Relaxed structures from a DFT study of a free-standing 0.77 nm diameter [110] nanowire of TaP (I41md); 14 atoms per repeat

They can include metastable forms, forms that only their symmetry keeps from distorting, and reference structures, such as a clean host or a free molecule. Many lattices were held, and may come from another functional.

A wire (7 P and 7 Ta atoms), relaxed in PBEsol:
14
Lattice="4.702 0 0 0 18.1 0 0 -9.05 15.6751" pbc="T F F"
P 3.827 3.178 4.72
P 1.623 6.023 5.173
Ta 1.465 3.504 5.439
Ta 3.964 5.455 5.715
P 0.392 1.807 7.136
P 2.637 4.304 7.386
P 0.312 6.746 7.814
Ta 2.717 2.034 7.969
Ta 0.307 4.182 8.13
Ta 2.65 6.418 8.464
Ta 2.669 3.935 9.964
Ta 0.32 5.967 10.295
P 0.309 3.457 10.595
P 2.662 6.34 10.923

A wire (7 P and 7 Ta atoms), relaxed in PBEsol:
14
Lattice="4.702 0 0 0 18.1 0 0 -9.05 15.6751" pbc="T F F"
P 3.425 3.034 4.812
P 1.277 6.016 4.812
Ta 1.059 3.58 5.365
Ta 3.643 5.47 5.365
P 2.351 4.525 7.204
P 0.285 2.069 7.414
P 4.417 6.981 7.414
Ta 0 4.525 8.076
Ta 2.691 2.477 8.321
Ta 2.011 6.573 8.321
Ta 3.55 3.63 10.614
Ta 1.152 5.421 10.614
P 1.221 2.97 10.695
P 3.481 6.08 10.696

A wire (7 P and 7 Ta atoms), relaxed in r2SCAN:
14
Lattice="4.702 0 0 0 18.1 0 0 -9.05 15.6751" pbc="T F F"
P 3.833 3.216 4.616
P 1.616 6.022 5.11
Ta 1.467 3.488 5.427
Ta 3.949 5.449 5.688
P 0.423 1.772 7.163
P 2.636 4.292 7.381
P 0.293 6.76 7.839
Ta 2.731 2.022 7.983
Ta 0.309 4.178 8.141
Ta 2.636 6.414 8.486
Ta 2.667 3.924 9.98
Ta 0.322 5.98 10.328
P 0.309 3.471 10.631
P 2.664 6.362 10.951
